Relaxed structures: amorphous Hf62Mg14Al13La11 oxide

A learned potential made each cell by melting and quenching, and DFT then relaxed it at 0 K.

A cell of the glass, with its volume free (Al4Hf23La4Mg5O63), relaxed in r2SCAN+rVV10:
99
Lattice="10.6525 0 0 0 10.6525 0 0 0 10.6525" pbc="T T T"
O 8.514 3.945 0.005
Al 7.865 9.803 0.003
O 3.783 0.871 0.151
Hf 0.021 4.246 0.314
O 8.218 0.927 0.385
O 6.067 10.163 0.435
Al 7.964 5.569 0.473
O 0.778 0.605 0.779
O 5.398 3.936 0.786
O 1.631 3.161 0.892
Hf 0.048 7.623 0.982
O 1.348 5.814 1.077
Mg 2.469 10.107 1.205
O 7.711 8.573 1.339
La 5.69 1.665 1.383
Mg 9.646 0.024 1.605
O 1.99 8.112 1.579
O 4.331 6.738 1.713
Hf 5.589 8.51 1.675
O 7.288 5.957 2.058
O 10.13 3.533 2.188
O 4.15 9.719 2.34
Hf 0.995 1.939 2.417
O 10.062 8.902 2.446
O 9.841 6.378 2.483
Hf 2.575 6.256 2.713
Hf 5.693 4.955 2.885
O 2.951 2.105 3.083
Hf 8.318 7.708 3.143
O 1.76 10.574 3.138
O 6.525 3.188 3.167
O 9.96 0.882 3.331
O 3.66 4.625 3.265
O 6.333 8.2 3.522
O 5.675 0.759 3.557
Hf 9.944 4.714 3.765
Hf 3.671 0.346 3.959
O 1.216 5.359 4.016
Hf 0.167 9.802 4.198
O 0.724 2.931 4.383
O 3.029 7.256 4.37
Hf 6.95 1.8 4.703
Hf 2.678 3.495 4.692
O 5.865 5.743 4.657
O 8.691 6.219 4.741
O 8.885 8.966 4.659
O 8.755 3.32 4.797
O 0.462 8.041 5.215
La 4.979 8.084 5.539
O 3.276 9.891 5.514
O 3.531 1.938 5.632
Hf 1.685 6.551 5.717
O 0.536 0.303 5.791
Hf 10.073 1.989 5.821
O 8.406 0.85 5.857
O 5.975 3.045 5.857
O 5.977 0.514 6.146
O 2.817 4.875 6.117
Hf 9.23 7.603 6.183
La 7.31 4.83 6.348
O 0 5.589 6.568
O 7.354 8.421 6.604
Mg 2.253 0.747 6.664
O 1.052 2.678 7.015
O 2.622 7.38 7.327
Hf 5.101 2.003 7.373
Hf 7.407 10.358 7.354
O 9.193 3.255 7.47
Al 0.132 4.081 7.558
O 5.45 6.027 7.609
Mg 3.541 5.487 7.74
O 10.344 8.258 7.739
O 8.339 6.468 7.797
O 5.26 8.983 7.814
O 3.673 0.708 8.08
Hf 1.502 8.811 8.315
O 8.995 0.614 8.445
O 4.035 3.465 8.383
O 6.644 3.375 8.541
Hf 6.588 7.472 8.516
O 1.09 0.117 8.579
O 6.273 0.875 8.721
Mg 10.15 6.524 8.768
O 0.584 4.774 9.068
O 7.545 9.131 9.099
Hf 8.341 2.378 9.294
La 2.281 2.171 9.545
Hf 4.737 10.106 9.453
Hf 5.37 4.584 9.608
Al 10.374 0.408 9.701
O 3.608 5.631 9.671
O 10.361 2.319 9.823
O 1.102 7.487 9.759
O 2.877 9.198 9.843
O 6.726 6.048 10.006
O 5.032 8.062 10.261
O 9.766 9.516 10.549
O 9.499 6.289 10.606
Hf 3.113 7.268 10.596

A cell of the glass, with its volume free (Al6Hf22La4Mg5O64), relaxed in r2SCAN+rVV10:
101
Lattice="10.8812 0 0 0 10.8812 0 0 0 10.8812" pbc="T T T"
O 4.686 7.644 0.04
O 6.846 9.582 0.041
Hf 8.937 9.837 0.333
Hf 1.752 10.289 0.323
Mg 9.492 2.298 0.443
O 1.953 1.399 0.456
O 4.834 2.136 0.496
O 7.776 3.266 0.585
O 10.851 9.361 0.777
Hf 0.724 4.972 0.922
Hf 6.544 7.679 0.864
Hf 2.845 7.385 1.115
O 8.785 7.779 1.197
La 6.273 0.652 1.567
O 0.98 6.856 1.824
Hf 3.267 2.137 1.958
O 1.916 3.755 2.043
O 4.092 0.204 2.136
O 6.322 6.045 2.132
O 2.357 9.234 2.055
O 9.96 2.259 2.326
O 8.221 10.316 2.284
O 10.367 4.736 2.462
La 8.074 4.435 2.608
O 6.023 8.757 2.552
Hf 10.694 8.372 2.659
O 3.858 7.378 2.885
O 10.695 10.409 2.971
O 1.826 1.407 3.259
Hf 4.163 9.501 3.299
Hf 9.201 0.782 3.439
O 7.449 2.064 3.408
O 4.529 2.67 3.417
Al 5.258 6.533 3.457
Hf 0.582 3.095 3.565
O 9.094 8.093 3.878
Hf 7.356 9.082 4.197
O 5.802 10.616 4.189
Hf 1.2 10.69 4.424
O 4.92 5.171 4.521
O 0.754 8.638 4.469
O 6.371 7.218 4.661
O 10.629 1.36 4.822
O 3.138 10.268 4.8
O 2.131 3.522 4.922
O 8.115 5.138 4.893
O 8.148 10.861 4.959
Hf 6.669 1.468 5.16
O 10.491 3.907 5.187
Hf 4.142 3.406 5.254
Al 6.44 5.319 5.447
O 6.38 3.496 5.8
O 4.26 7.974 5.941
O 4.69 1.533 5.964
O 1.648 6.375 6.033
La 10.155 7.463 6.075
O 8.504 1.989 6.337
O 7.289 8.869 6.276
O 1.241 0.192 6.413
Hf 8.78 3.972 6.4
Hf 1.205 4.515 6.524
Al 5.915 7.749 6.514
Al 10.238 1.214 6.618
Hf 3.402 0.065 6.735
Al 2.77 7.557 6.77
O 6.481 6.091 6.981
O 3.356 4.219 7.055
O 10.104 5.336 7.161
O 9.69 10.607 7.382
O 0.093 2.559 7.649
O 2.69 9.213 7.633
O 0.413 7.969 7.848
Mg 0.576 9.878 7.966
O 2.801 1.334 8.148
O 4.873 10.566 8.128
La 7.564 10.223 8.254
O 3.264 6.872 8.393
O 5.818 8.162 8.357
O 8.32 3.964 8.502
O 1.328 4.843 8.573
Mg 6.294 6.342 8.843
Mg 10.23 4.541 8.978
Hf 3.371 4.852 8.983
O 6.261 1.703 9.064
Hf 4.075 8.814 9.164
Mg 1.225 6.924 9.259
Hf 1.272 2.087 9.37
O 5.377 4.711 9.408
O 0.788 0.137 9.524
Hf 4.323 1.314 9.544
O 8.992 8.667 9.527
Hf 6.881 3.439 9.724
O 3.064 3.047 9.768
O 10.461 6.083 10.283
O 7.485 6.403 10.331
O 2.194 8.42 10.325
Al 9.083 7.137 10.416
O 3.74 10.453 10.396
O 8.748 0.748 10.499
O 0.012 3.38 10.511
O 2.46 5.712 10.84

A cell of the glass, with its volume free (Al4Hf23La4Mg5O63), relaxed in r2SCAN+rVV10:
99
Lattice="10.6383 0 0 0 10.6383 0 0 0 10.6383" pbc="T T T"
Al 9.756 7.389 0.027
O 7.919 0.366 0.223
O 5.843 5.249 0.451
O 0.802 7.373 0.582
Hf 9.008 2.012 0.701
O 2.956 5.924 0.653
O 9.285 9.013 0.654
O 5.612 2.738 0.885
O 8.783 6.262 0.855
O 2.958 8.808 0.914
Hf 4.153 4.228 1.029
O 2.562 0.808 1.1
Hf 4.406 10.154 1.192
O 0.206 2.195 1.534
O 8.338 3.78 1.535
La 0.848 9.697 1.639
O 0.078 4.91 2.056
Hf 1.563 6.236 2.095
O 5.956 9.291 2.081
Hf 7.903 9.831 2.178
O 2.513 3.438 2.407
Al 8.908 5.386 2.37
O 7.978 1.423 2.564
Hf 6.588 3.37 2.62
O 4.666 0.895 2.77
O 4.879 4.427 2.927
Hf 2.81 1.495 3.079
O 7.312 5.193 3.218
O 0.783 7.782 3.19
O 7.906 8.021 3.16
Hf 0.398 3.321 3.283
O 9.665 9.866 3.335
O 3.106 6.577 3.422
O 2.593 9.988 3.55
La 5.773 6.825 3.735
O 0.93 1.459 4.022
O 9.531 6.06 3.956
O 9.246 3.277 4.182
Mg 3.412 4.395 4.247
Al 8.081 1.705 4.374
Hf 9.509 8.047 4.387
Hf 2.395 8.172 4.524
O 6.618 2.813 4.596
O 1.403 4.564 4.56
O 7.083 0.182 4.706
O 3.371 2.358 4.845
La 4.827 0.112 5.106
O 4.298 8.303 5.208
Hf 8.932 4.877 5.537
O 0.644 8.899 5.515
O 9.18 1.055 5.602
O 4.655 5.263 5.594
Hf 0.437 0.339 5.682
O 8.063 8.576 5.819
O 7.236 5.789 6.047
Al 1.319 5.118 6.235
O 1.95 6.815 6.18
O 2.461 0.194 6.318
Hf 5.973 3.955 6.38
O 9.711 6.812 6.426
Hf 7.879 10.406 6.598
O 8.029 3.422 6.811
O 10.41 4.413 6.807
Mg 3.982 6.873 6.805
Hf 2.826 2.219 6.903
O 0.621 1.842 7.019
O 4.861 2.288 6.977
O 2.417 4.129 7.15
O 5.894 10.557 7.196
O 9.994 9.854 7.377
Hf 7.912 7.256 7.507
Hf 0.471 7.907 7.541
O 5.822 7.377 7.606
Hf 9.67 2.782 7.967
O 3.502 8.679 8.117
O 8.392 1.017 8.215
Mg 2.382 10.239 8.204
O 5.765 4.219 8.358
O 7.519 9.142 8.474
O 3.659 6.059 8.696
O 1.213 6.485 8.731
Hf 5.413 9.152 8.651
O 2.638 1.368 8.793
O 9.532 7.815 8.95
Mg 2.093 4.748 9.004
O 7.617 6.006 8.999
La 6.153 1.975 9.163
O 1.194 9.081 9.169
O 0.458 3.437 9.338
Hf 5.571 6.056 9.291
Hf 9.242 10.03 9.357
O 8.397 3.077 9.703
Hf 2.683 7.57 9.866
O 5.042 0.014 10.016
O 10.458 0.859 10.092
O 3.022 3.469 10.226
O 4.987 7.867 10.165
Hf 1.578 2.086 10.357
Mg 7.874 4.83 10.51

A cell of the glass, with its volume free (Al4Hf22La4Mg5O61), relaxed in r2SCAN+rVV10:
96
Lattice="10.5556 0 0 0 10.5556 0 0 0 10.5556" pbc="T T T"
O 1.924 8.202 0.126
O 9.739 7.559 0.215
O 5.206 3.333 0.538
O 6.983 8.419 0.504
Hf 2.944 9.997 0.454
O 7.464 1.846 0.57
Al 1.346 2.506 0.584
O 10.146 2.108 0.736
O 9.125 10.362 1.13
O 4.45 6.112 1.303
Mg 5.162 7.875 1.357
Hf 5.66 1.63 1.589
O 7.286 4.969 1.555
O 1.339 10.446 1.627
La 9.806 4.571 2.015
O 1.387 5.815 1.997
O 3.799 9.099 2.122
Hf 7.957 9.13 2.212
O 1.386 2.587 2.333
Hf 5.277 4.664 2.266
La 0.706 8.071 2.28
Hf 10.378 0.999 2.476
O 6.565 0.135 2.624
O 3.991 1.075 2.617
O 8.885 7.513 2.842
O 3.476 4 3.075
O 6.23 8.254 3.113
O 6.248 2.827 3.209
O 9.154 2.552 3.498
Hf 4.861 9.763 3.696
O 8.937 10.474 3.703
Hf 2.63 2.021 3.88
Hf 2.074 5.288 3.899
Mg 7.431 6.681 3.904
O 5.605 5.645 4.048
O 0.086 5.019 4.104
O 2.293 7.251 4.119
O 0.847 1.051 4.247
Hf 7.467 1.319 4.236
O 0.528 9.07 4.447
O 8.155 5.01 4.754
O 3.298 0.164 5.025
O 5.745 0.549 4.963
Mg 6.342 4.009 4.987
O 1.574 3.421 5.158
Hf 9.635 3.65 5.292
O 4.383 8.464 5.306
O 4.142 2.727 5.389
Hf 2.242 8.885 5.43
Hf 10.091 10.493 5.581
O 7.502 2.687 5.747
O 3.283 5.375 5.736
Hf 4.914 6.569 5.763
O 7.021 7.466 5.784
O 7.947 0.129 6.067
Al 4.535 1.133 6.128
O 9.767 1.828 6.476
Mg 7.99 5.878 6.63
Hf 2.834 3.654 6.713
O 6.123 5.066 6.663
O 1.237 10.361 6.708
O 9.61 8.88 6.767
Hf 7.619 8.898 7.045
O 9.438 4.656 7.061
O 2.325 8.001 7.183
O 5.657 1.205 7.548
O 3.312 1.685 7.465
Hf 7.76 1.726 7.564
O 1.234 3.086 7.922
O 4.574 6.603 7.882
O 5.79 9.173 7.891
Hf 1.442 1.024 8.256
Al 5.447 5.034 8.293
O 8.204 7.342 8.33
Hf 3.988 8.494 8.293
O 3.92 4.084 8.528
O 6.349 3.198 8.634
O 0.885 6.031 8.714
Hf 10.44 4.356 8.792
La 0.3 8.363 8.758
O 7.881 0.108 8.919
O 2.708 10.026 8.907
Hf 4.577 2.13 9.065
O 8.851 2.627 9.076
O 10.517 0.327 9.319
O 6.462 5.537 9.617
Mg 6.258 9.792 9.739
Al 9.046 0.994 10.229
O 2.543 1.665 10.163
O 9.01 4.966 10.182
Hf 8.011 6.83 10.223
O 4.477 8.559 10.187
Hf 7.356 3.726 10.317
O 4.967 0.606 10.453
O 1.077 4.088 10.511
La 2.567 5.881 10.462

A cell of the glass, with its volume free (Al6Hf22La4Mg5O64), relaxed in r2SCAN+rVV10:
101
Lattice="10.7259 0 0 0 10.7259 0 0 0 10.7259" pbc="T T T"
Al 0.066 0.042 0.048
O 4.396 5.654 0.021
O 5.186 2.426 0.154
Hf 6.02 9.166 0.23
Hf 2.709 9.616 0.358
O 1.758 0.9 0.507
O 10.663 3.153 0.54
O 8.756 4.718 0.548
Mg 6.838 1.49 0.784
Hf 5.744 4.234 0.804
O 4.375 10.713 0.768
O 7.678 8.255 0.873
O 0.674 9.26 0.86
O 9.811 7.067 0.965
Hf 3.476 2.048 1.148
O 1.761 5.363 1.276
O 9.812 0.652 1.442
Hf 10.546 5.227 1.552
O 6.572 5.9 1.679
O 6.7 10.518 1.676
O 7.024 3.065 2.011
O 5.303 8.23 1.951
La 3.315 6.787 2.123
O 4.291 3.98 2.215
O 3.002 9.183 2.349
La 9.254 9.2 2.339
Hf 0.17 2.12 2.392
O 2.078 2.706 2.713
O 4.076 1.26 2.918
Hf 4.959 10.199 2.875
O 10.039 3.765 3.114
O 10.571 6.233 3.389
Hf 6.316 6.994 3.369
Hf 6.815 3.853 3.817
O 7.392 8.531 3.872
Mg 2.399 0.864 3.995
O 0.436 0.98 3.983
O 2.44 5.585 3.958
O 7.829 5.707 3.969
Hf 3.493 3.767 4.137
O 6.243 0.128 4.43
O 5.362 5.356 4.35
O 4.533 7.659 4.431
Al 1.124 6.555 4.546
O 5.348 2.824 4.651
O 9.543 9.489 4.82
O 3.727 10.328 4.767
Hf 9.479 5.003 4.904
O 1.666 8.18 4.927
O 8.192 3.326 5.13
Al 3.314 8.718 5.189
O 2.94 2.171 5.386
Hf 7.576 9.691 5.544
Hf 4.912 1.16 5.807
O 10.631 6.615 5.875
O 3.455 4.693 6.04
La 10.645 1.807 6.082
O 0.139 4.086 6.105
Hf 4.568 6.248 6.19
Hf 10.682 8.735 6.324
O 6.537 8.255 6.589
O 1.099 10.326 6.584
O 3.789 8.181 6.831
O 6.405 0.112 6.883
O 8.662 5.389 6.855
O 8.696 1.397 7.165
Mg 3.138 3.213 7.22
O 5.089 2.576 7.283
O 8.946 9.351 7.287
O 3.917 0.015 7.427
O 6.007 5.676 7.41
La 7.225 3.371 7.582
Mg 7.628 6.936 7.629
Al 2.217 0.096 7.839
Hf 10.528 5.473 7.841
O 1.894 1.803 7.936
Hf 5.392 9.431 7.92
O 0.751 7.56 8.037
O 1.664 4.379 8.292
O 3.695 6.178 8.404
Mg 2.753 7.986 8.54
Hf 8.603 0.185 8.744
O 9.844 3.684 8.777
O 9.08 6.813 9.028
Al 5.33 6.004 9.148
O 1.807 9.784 9.18
O 10.436 1.121 9.384
Hf 0.973 2.754 9.439
O 6.381 7.449 9.437
O 6.76 10.205 9.363
O 4.3 8.952 9.66
O 6.66 4.869 9.752
O 7.953 1.993 9.943
O 0.411 5.732 9.931
O 9.631 9.568 9.926
Hf 2.446 5.384 9.976
Hf 0.114 7.862 10.045
Al 9.093 3.269 10.349
O 2.631 3.372 10.445
O 2.242 7.532 10.501
Hf 7.934 6.497 10.7

A cell of the glass, with its volume free (Al4Hf23La4Mg5O63), relaxed in r2SCAN+rVV10:
99
Lattice="10.8537 0 0 0 10.8537 0 0 0 10.8537" pbc="T T T"
O 2.154 5.952 0.079
Hf 9.642 0.049 0.321
Hf 6.981 5.356 0.398
O 1.333 8.878 0.404
O 4.067 0.397 0.472
Hf 4.32 2.599 0.54
O 4.786 4.64 0.545
Al 0.867 7.125 0.535
O 1.22 0.867 0.804
Hf 4.024 6.608 0.779
O 7.778 0.484 0.965
O 3.919 8.668 1.076
Hf 2.591 10.236 1.317
O 5.988 6.738 1.583
Hf 7.848 2.341 1.787
O 5.847 2.27 1.881
La 6.996 9.145 1.867
O 0.002 7.008 2.004
O 7.623 4.385 2.092
O 9.906 1.544 2.316
O 3.146 2.607 2.28
O 2.984 6.342 2.449
O 9.567 9.744 2.438
Hf 1.127 1.942 2.579
O 0.974 3.839 2.869
O 2.45 0.103 3.11
Mg 2.889 4.451 3.078
O 5.632 10.236 3.421
Hf 9.997 7.904 3.5
O 7.787 1.471 3.753
La 4.626 1.574 3.835
La 6.53 5.661 3.907
O 7.867 7.946 3.905
Hf 9.513 0.374 3.959
Al 2.511 7.104 4.001
O 4.549 4.368 4.343
Mg 0.352 4.867 4.306
O 4.048 7.8 4.307
O 0.539 1.144 4.367
O 1.165 8.27 4.4
O 9.748 6.11 4.468
O 2.118 5.596 4.847
Mg 1.727 10.353 4.9
Hf 4.907 9.341 5.011
O 7.77 3.962 5.081
O 9.744 9.358 5.107
O 2.593 2.765 5.563
O 3.53 10.595 5.608
O 5.811 1.283 5.831
Hf 7.556 2.152 5.791
O 9.351 1.233 5.879
O 10.628 3.882 5.91
Hf 3.534 4.578 6.108
O 7.299 6.276 6.117
Hf 8.083 8.307 6.085
Hf 0.803 2.165 6.345
Hf 9.05 5.185 6.259
O 6.094 8.539 6.294
Mg 0.364 8.239 6.365
O 0.829 0.049 6.655
O 4.302 6.364 6.825
O 9.681 7.061 6.81
O 4.918 3.541 7.134
O 8.032 10.143 7.057
La 4.013 1.123 7.546
O 1.932 8.026 7.545
Hf 9.825 0.1 7.633
Mg 6.043 6.824 7.601
O 7.75 2.958 7.693
O 1.997 2.151 8.044
Al 3.118 6.831 8.039
O 10.286 9.001 8.034
O 10.387 2.094 8.068
O 2.507 5.174 8.18
O 9.083 5.156 8.341
O 7.596 7.924 8.258
O 5.511 10.408 8.573
Hf 6.119 3.665 8.691
Hf 9.286 7.127 9.062
Hf 1.149 9.1 9.139
Hf 7.39 9.811 9.064
Hf 9.226 3.291 9.236
O 6.176 5.558 9.227
O 2.788 10.273 9.164
O 8.557 0.575 9.25
O 0.186 0.032 9.506
O 3.928 7.533 9.501
O 5.056 2.27 9.551
O 0.28 3.983 9.651
Al 1.883 4.669 9.738
O 0.316 7.206 9.719
Hf 0.981 1.97 9.79
Hf 4.457 9.496 10.006
O 7.508 3.45 10.436
O 8.966 9.135 10.425
O 2.525 3.156 10.5
O 6.297 8.976 10.577
O 9.911 2.12 10.773
O 8.54 6.37 10.751
